Relaxed structures: amorphous Co79B14Ge7

A learned potential made each cell by melting and quenching, and DFT then relaxed it at 0 K.

A cell of the glass, with its volume free (B14Co78Ge7), relaxed in r2SCAN:
99
Lattice="10.0899 0 0 0 10.0899 0 0 0 10.0899" pbc="T T T"
Co 4.444 8.914 0.019
Co 1.388 0.681 0.085
Ge 9.038 1.717 0.178
Co 1.729 8.07 0.2
Co 8.964 4.222 0.349
Co 5.166 2.798 0.395
B 0.903 4.522 0.376
Co 2.587 3.314 0.476
Co 5.32 6.585 0.673
Co 9.274 8.192 0.688
Co 2.605 5.794 0.781
Co 6.801 8.699 0.882
B 3.511 7.541 1.185
Co 7.97 6.253 1.356
B 0.725 9.464 1.35
Co 5.062 0.519 1.597
Co 7.3 2.36 1.72
Co 0.496 2.655 1.708
Co 0.325 6.107 1.701
Co 8.979 0.141 1.906
Co 2.758 9.412 1.908
Co 2.975 1.779 2.044
Co 6.295 4.544 2.026
Co 3.943 4.287 2.188
B 6.336 7.041 2.364
Co 4.932 8.454 2.468
Co 1.645 4.408 2.596
Co 5.195 2.418 2.846
Co 9.024 4.398 2.813
Co 0.343 8.245 2.83
Co 2.45 6.942 2.917
Co 7.867 8.263 2.942
Co 1.115 0.61 3.126
B 9.064 6.605 3.2
Co 6.69 0.26 3.346
Co 4.777 6.129 3.314
Co 9.018 1.959 3.419
Co 7.251 5.869 3.693
B 2.056 8.864 3.764
Co 3.854 0.487 3.94
B 5.081 4.134 4.025
Co 7.096 3.447 4.054
Co 0.56 5.998 4.255
Co 9.317 9.772 4.272
Ge 2.455 2.327 4.473
Co 3.052 4.804 4.538
Co 3.848 8.343 4.509
Co 0.5 3.706 4.617
Co 6.096 7.662 4.672
Co 5.496 1.967 5.031
B 7.469 9.149 5.039
Co 8.506 7.374 5.123
B 8.752 2.95 5.212
B 4.264 6.461 5.222
Co 7.709 1.217 5.283
Co 8.535 4.954 5.435
Co 5.86 5.306 5.52
Co 2.351 6.961 5.502
Co 1.902 9.802 5.498
Co 0.162 1.473 5.57
Co 5.588 9.812 5.618
Ge 0.441 8.064 5.832
Co 4.447 3.554 6.228
B 3.691 9.41 6.282
Co 3.621 1.274 6.46
B 7.408 6.294 6.498
Co 7.062 3.267 6.568
Co 1.93 3.514 6.575
Co 8.871 9.525 6.551
Co 0.465 5.481 6.69
Co 4.48 7.688 6.83
Co 9.564 3.32 7.032
Co 3.436 5.485 6.98
Co 6.822 8.168 7.039
Co 7.048 0.712 7.417
Ge 1.516 1.187 7.623
Co 9.057 7.304 7.558
Co 1.618 7.211 7.839
Co 5.848 5.902 7.888
Co 9.272 1.224 7.983
Ge 5.332 2.132 8.034
Co 8.205 5.057 7.998
Co 5.045 9.753 7.992
Co 2.746 9.296 8.19
Co 3.211 2.891 8.381
B 10.046 4.548 8.63
Co 0.327 9.068 8.606
Co 1.927 4.984 8.669
B 5.589 7.818 8.789
Co 7.486 2.809 8.852
Ge 8.056 9.231 8.9
Co 3.625 7.022 8.986
Co 0.749 2.865 9.161
Co 7.451 6.958 9.29
Ge 4.292 4.762 9.431
Co 10.023 6.383 9.447
Co 3.677 1.015 9.806
Co 6.512 0.747 9.884
Co 6.702 4.716 9.873

A cell of the glass, with its volume free (B14Co80Ge7), relaxed in r2SCAN:
101
Lattice="10.1452 0 0 0 10.1452 0 0 0 10.1452" pbc="T T T"
Co 0.271 3.436 0.096
Co 2.216 5.059 0.169
Co 6.47 4.112 0.26
B 7.998 7.459 0.423
Co 5.999 7.045 0.541
Co 3.529 7.018 0.723
Co 0.33 1.088 0.778
Co 5.983 1.4 0.814
Co 4.697 9.256 0.774
Co 9.579 6.169 0.918
Co 9.573 8.682 1.012
Co 3.68 1.27 1.124
Co 7.126 9.278 1.067
B 7.613 5.625 1.195
Co 2.068 9.38 1.285
Co 2.167 2.934 1.408
Co 8.638 3.855 1.51
B 6.937 2.842 1.822
Co 4.759 3.443 1.879
Co 0.715 4.687 2.148
Co 1.508 6.986 2.056
Co 8.227 1.229 2.182
Ge 5.026 5.834 2.252
B 3.378 8.369 2.341
B 5.891 0.123 2.432
B 1.903 1.012 2.352
Co 7.518 7.116 2.552
Co 0.165 9.982 2.737
Co 0.195 2.381 2.752
Co 2.929 4.792 2.762
Co 5.404 8.292 2.829
Co 6.774 4.566 2.938
Co 3.749 0.06 3.121
Co 5.963 1.974 3.35
Co 8.941 5.405 3.333
Co 9.721 7.667 3.312
Co 7.864 9.347 3.365
Co 3.297 2.392 3.479
Co 3.395 6.859 3.648
Co 1.786 8.649 3.82
B 9.378 1.033 3.928
Co 8.285 3.043 3.868
Co 1.408 3.696 4.213
Co 1.172 6.021 4.153
Co 4.949 3.885 4.344
Co 1.539 0.912 4.388
Co 5.82 0.013 4.605
B 6.335 8.238 4.579
Co 5.606 6.354 4.667
Co 4.114 8.612 4.945
Co 7.855 1.109 5.121
Co 7.917 7.148 5.053
Co 9.7 9.494 5.097
Co 9.568 4.469 5.31
Co 3.236 5.144 5.297
Co 3.698 0.876 5.394
B 7.558 9.268 5.442
Co 10.075 2.186 5.457
Co 7.102 4.643 5.453
B 2.214 9.55 5.632
Co 5.848 2.248 5.878
Ge 10.082 7.061 5.894
Co 2.264 7.396 5.867
Ge 2.644 2.917 6.032
Co 1.248 5.154 6.564
Co 5.95 8.612 6.623
B 5.141 0.363 6.659
Co 8.058 2.908 6.737
Ge 4.325 6.76 6.726
Co 5.042 4.31 6.827
Co 1.716 0.953 7.059
Co 8.476 8.46 7.058
Co 0.853 8.835 7.125
Co 9.508 0.718 7.192
Co 8.759 5.518 7.152
Co 6.592 6.376 7.207
Co 3.477 9.239 7.195
Co 7.191 0.505 7.335
Co 4.065 1.89 7.647
Co 0.307 3.187 7.606
B 6.869 4.467 7.878
Co 2.766 4.198 8.066
Co 2.575 6.588 8.274
Co 6.328 2.516 8.459
Co 5.296 0.023 8.671
Co 0.367 5.391 8.812
Co 8.533 3.837 8.914
Co 9.394 7.536 8.917
Co 4.662 7.881 8.886
Co 7.003 8.388 8.887
B 10.078 1.647 8.973
Co 4.867 5.49 9.076
Co 0.871 9.85 9.119
Co 1.998 2.17 9.213
Co 8.754 9.924 9.216
Ge 3.1 0.007 9.332
Co 7.604 5.934 9.267
B 6.96 0.498 9.494
Ge 4.227 3.159 9.724
Ge 1.333 7.606 9.927
Co 8.245 1.953 10.107

A cell of the glass, with its volume free (B14Co78Ge7), relaxed in r2SCAN:
99
Lattice="10.0769 0 0 0 10.0769 0 0 0 10.0769" pbc="T T T"
Co 7.629 9.556 0.155
B 2.852 2.585 0.64
Ge 5.842 7.946 0.64
B 1.036 5.243 0.662
B 7.077 5.768 0.696
Co 0.85 7.399 0.726
Co 8.553 7.387 0.879
Co 8.498 2.019 1.194
Co 2.735 4.426 1.247
Co 5.864 0.583 1.308
Co 3.197 0.688 1.28
Co 0.962 1.453 1.353
Co 6.899 3.827 1.449
Co 9.124 5.165 1.362
Co 5.106 5.311 1.44
Co 3.18 6.813 1.61
Co 9.559 9.62 1.702
Co 4.747 2.822 1.751
Co 0.537 3.565 2.073
Co 1.787 9.029 2.131
B 7.757 0.331 2.15
Co 4.274 8.888 2.236
Co 7.169 8.47 2.487
B 4.528 0.884 2.742
Co 1.274 5.891 2.734
Co 7.357 5.988 2.713
Co 2.679 2.491 2.967
Co 9.607 7.601 2.956
Co 6.904 1.851 3.1
B 1.443 0.857 3.177
Co 8.376 3.656 3.249
Co 5.237 7.05 3.164
Co 3.573 4.967 3.34
Co 9.554 1.535 3.404
Co 5.836 4.371 3.719
Co 2.619 7.608 3.798
Co 3.114 0.024 3.945
Co 5.77 9.771 3.923
Co 8.351 9.653 4.073
Co 4.894 2.144 4.159
Co 0.952 3.758 4.214
Ge 9.346 5.493 4.172
Co 0.65 9.398 4.246
B 7.058 3.13 4.827
B 6.02 6.117 4.84
Co 7.796 7.315 4.755
B 5.857 7.931 4.953
Co 1.33 1.556 5.133
Co 0.534 7.193 5.132
Co 3.207 3.385 5.215
Co 2.19 5.593 5.167
B 4.534 4.966 5.279
Co 4.153 6.875 5.366
Co 6.877 1.285 5.497
Co 9.116 3.006 5.457
Co 7.435 4.899 5.654
Co 9.167 0.749 5.871
Ge 3.633 1.095 5.926
Co 2.238 8.688 5.971
Co 5.455 3.385 6.107
Co 4.737 9.154 6.11
Co 7.103 9.172 6.113
Ge 1.38 3.651 6.593
Co 9.509 8.641 6.559
Co 6.199 6.931 6.792
Ge 8.696 6.478 6.988
Co 1.298 6.012 7.241
Co 7.482 2.839 7.284
Co 3.847 5.045 7.261
Ge 1.012 0.126 7.477
Co 5.547 1.085 7.479
Co 9.371 4.348 7.541
Co 9.979 2.129 7.641
Co 3.441 2.656 7.627
Ge 3.802 7.521 7.64
B 7.758 8.407 7.822
Co 6.316 4.839 7.928
Co 7.865 0.449 7.991
B 5.349 3.032 8.092
Co 3.367 9.97 8.122
Co 1.522 8 8.316
Co 5.849 8.825 8.401
Co 1.928 4.069 8.889
B 8.529 2.438 8.997
Co 7.416 6.834 9.038
Co 9.427 8.542 9.042
Co 1.891 1.678 9.203
Co 9.95 5.933 9.202
B 6.046 0.444 9.338
Co 5.021 6.29 9.296
Co 7.963 4.402 9.479
Co 2.556 6.18 9.459
Co 9.621 0.81 9.597
Co 4.337 1.561 9.576
Co 6.581 2.367 9.588
Co 4.315 4.039 9.56
Co 0.031 3.344 9.907
Co 3.553 8.53 10.023
Co 1.432 9.58 9.986

A cell of the glass, with its volume free (B14Co80Ge7), relaxed in r2SCAN:
101
Lattice="10.144 0 0 0 10.144 0 0 0 10.144" pbc="T T T"
Co 4.155 1.265 0.104
Co 9.516 6.056 0.476
Co 5.508 7.536 0.52
Co 7.801 8.138 0.53
Ge 1.741 0.517 0.946
Co 3.781 9.237 0.883
Co 10.06 2.127 0.999
Co 2.864 5.038 0.978
Co 2.308 2.773 1.101
Co 8.45 3.845 1.124
Co 8.257 0.273 1.165
Co 7.136 5.836 1.186
Co 4.535 3.323 1.316
Co 10.018 8.49 1.349
Co 6.396 1.786 1.446
B 6.392 4.033 1.551
Co 1.463 6.788 1.866
Co 5.909 9.529 2.144
Co 0.686 4.21 2.213
Co 3.779 1.086 2.419
Ge 4.052 7.59 2.495
Co 4.937 5.332 2.65
Ge 9.199 6.089 2.792
Co 2 9.315 2.781
Co 9.907 0.215 2.913
Co 6.47 7.177 2.885
Co 8.182 8.677 2.851
Co 1.462 1.792 3.138
Ge 8.685 2.725 3.077
Co 3.047 3.916 3.222
Co 5.624 2.879 3.409
Co 7.235 4.775 3.445
B 5.451 0.837 3.506
Co 7.435 0.828 3.59
Co 0.148 7.974 3.897
B 3.362 5.714 4.076
B 2.575 0.563 4.24
Co 1.231 5.673 4.22
Co 2.485 7.629 4.183
Co 4.148 9.542 4.261
Co 6.452 8.856 4.534
B 6.345 6.144 4.62
Co 3.758 2.159 4.664
Ge 1.263 3.418 4.818
Co 8.181 6.955 4.839
Co 4.705 7.131 4.844
Co 9.627 1.749 4.936
Co 9.244 4.529 4.905
Co 8.857 9.551 4.876
Co 5.021 4.612 5.045
Co 7.228 2.99 5.245
Co 1.063 9.811 5.214
Co 5.791 0.875 5.497
B 7.37 5.059 5.631
B 10.024 6.293 5.608
B 7.847 1.047 5.661
B 1.248 7.335 5.678
Co 2.872 5.918 6.084
Co 2.859 8.45 6.29
Co 3.233 0.637 6.399
Co 9.693 8.164 6.543
Co 5.051 8.899 6.497
Co 1.226 1.876 6.646
Co 2.98 3.558 6.577
Co 6.414 6.665 6.64
Co 7.369 9.321 6.627
Co 5.145 2.739 6.686
Co 8.982 3.098 6.847
Co 0.747 4.609 7.049
Co 9.422 0.52 7.057
Co 8.785 5.892 7.1
Co 7.198 1.649 7.498
Ge 4.737 4.952 7.492
Co 6.959 4.221 7.572
B 7.953 7.688 7.64
Co 1.277 9.582 7.663
Co 4.125 7.137 7.839
Co 1.49 7.164 7.802
Ge 5.057 0.756 7.979
B 1.828 3.198 8.177
Co 6.103 8.272 8.548
Co 2.6 5.255 8.564
Co 0.08 2.299 8.675
B 0.155 5.775 8.678
Co 3.555 9.233 8.687
Co 2.266 1.245 8.814
Co 8.036 9.694 8.801
Co 8.928 4.286 8.939
Co 9.574 7.794 8.945
Co 7.393 6.318 9.056
Co 3.564 3.306 9.216
Co 5.871 2.772 9.309
Co 10.04 0.159 9.576
Co 8.087 1.992 9.656
B 7.082 4.354 9.814
Co 0.932 4.197 9.929
Co 5.163 5.21 9.901
B 1.297 6.442 9.888
Co 1.591 8.561 9.94
Co 6.073 10.105 10.037
Co 3.33 7.039 10.066
